Relaxed crystal structures

MgZrAs2H (P1), no spin, relaxed in r2SCAN:
{"group": "P1", "cell": {"a": 5.561, "b": 5.489, "c": 6.783, "alpha": 68.36, "beta": 65.69, "gamma": 90.15}, "sites": [["Zr", "1a", 0, 0, 0], ["Zr", "1a", 0.7886, 0.1998, 0.4627], ["Mg", "1a", 0.4688, 0.4594, 0.0335], ["Mg", "1a", 0.2249, 0.7565, 0.4633], ["As", "1a", 0.7024, 0.6936, 0.51], ["As", "1a", 0.2463, 0.2313, 0.5112], ["As", "1a", 0.51, -0.013, 0.9661], ["As", "1a", 0.9794, 0.507, -0.0131], ["H", "1a", 0.0477, 0.0702, 0.2484], ["H", "1a", 0.4068, 0.5717, 0.7139]]}

Sc2MgZrAs4 (I4/mmm), relaxed in BEEF-vdW:
{"group": "I4/mmm", "cell": {"a": 5.509, "c": 11.09}, "sites": [["Zr", "2a", 0, 0, 0], ["Mg", "2b", 0, 0, 0.5], ["Sc", "4d", 0, 0.5, 0.25], ["As", "4c", 0, 0.5, 0], ["As", "4e", 0, 0, 0.2468]]}

ZrGe2 (Cmcm), relaxed in BEEF-vdW:
{"group": "Cmcm", "cell": {"a": 3.862, "b": 15.11, "c": 3.827}, "sites": [["Zr", "4c", 0, 0.104, 0.25], ["Ge", "4c", 0, 0.7498, 0.25], ["Ge", "4c", 0, 0.4403, 0.25]]}

Li2ZrTe3 (C2/m), relaxed in BEEF-vdW:
{"group": "C2/m", "cell": {"a": 7.262, "b": 12.579, "c": 7.367, "beta": 109.18}, "sites": [["Zr", "4g", 0, 0.1659, 0], ["Li", "2b", 0, 0.5, 0], ["Li", "2c", 0, 0, 0.5], ["Li", "4h", 0, 0.6717, 0.5], ["Te", "4i", 0.2398, 0, 0.2474], ["Te", "8j", 0.2512, 0.3294, 0.2432]]}

Sc2MgZrSb4 (I4/mmm), relaxed in r2SCAN:
{"group": "I4/mmm", "cell": {"a": 5.888, "c": 11.841}, "sites": [["Zr", "2a", 0, 0, 0], ["Mg", "2b", 0, 0, 0.5], ["Sc", "4d", 0, 0.5, 0.25], ["Sb", "4c", 0, 0.5, 0], ["Sb", "4e", 0, 0, 0.2473]]}

HfZrGe4 (P-1), relaxed in BEEF-vdW:
{"group": "P-1", "cell": {"a": 5.42, "b": 5.419, "c": 7.766, "alpha": 79.83, "beta": 79.83, "gamma": 89.38}, "sites": [["Zr", "2i", 0.0725, 0.8219, 0.2085], ["Hf", "2i", 0.5723, 0.3229, 0.2085], ["Ge", "2i", 0.2508, 0.5, 0.5002], ["Ge", "2i", 0.7487, 0.9996, 0.5], ["Ge", "2i", 0.9059, 0.6561, 0.8787], ["Ge", "2i", 0.4059, 0.1556, 0.8787]]}

Mg2HfZrAs4 (I-4m2), relaxed in r2SCAN:
{"group": "I-4m2", "cell": {"a": 5.461, "c": 11.073}, "sites": [["Zr", "2a", 0, 0, 0], ["Hf", "2c", 0, 0.5, 0.25], ["Mg", "2b", 0, 0, 0.5], ["Mg", "2d", 0, 0.5, 0.75], ["As", "4e", 0, 0, 0.247], ["As", "4f", 0, 0.5, 0.0056]]}

Sc2MgZrAs4 (Cmmm), relaxed in r2SCAN:
{"group": "Cmmm", "cell": {"a": 7.782, "b": 10.982, "c": 3.872}, "sites": [["Sc", "4e", 0.25, 0.25, 0], ["Mg", "2c", 0.5, 0, 0.5], ["Zr", "2d", 0, 0, 0.5], ["As", "4g", 0.248, 0, 0], ["As", "4j", 0, 0.2492, 0.5]]}

Sc2MgZrAs4 (R3m), relaxed in r2SCAN:
{"group": "R3m", "cell": {"a": 3.878, "c": 38.207}, "sites": [["Mg", "3a", 0, 0, 0], ["Zr", "3a", 0, 0, 0.7535], ["Sc", "3a", 0, 0, 0.5052], ["Sc", "3a", 0, 0, 0.2551], ["As", "3a", 0, 0, 0.38], ["As", "3a", 0, 0, 0.1294], ["As", "3a", 0, 0, 0.8785], ["As", "3a", 0, 0, 0.6278]]}
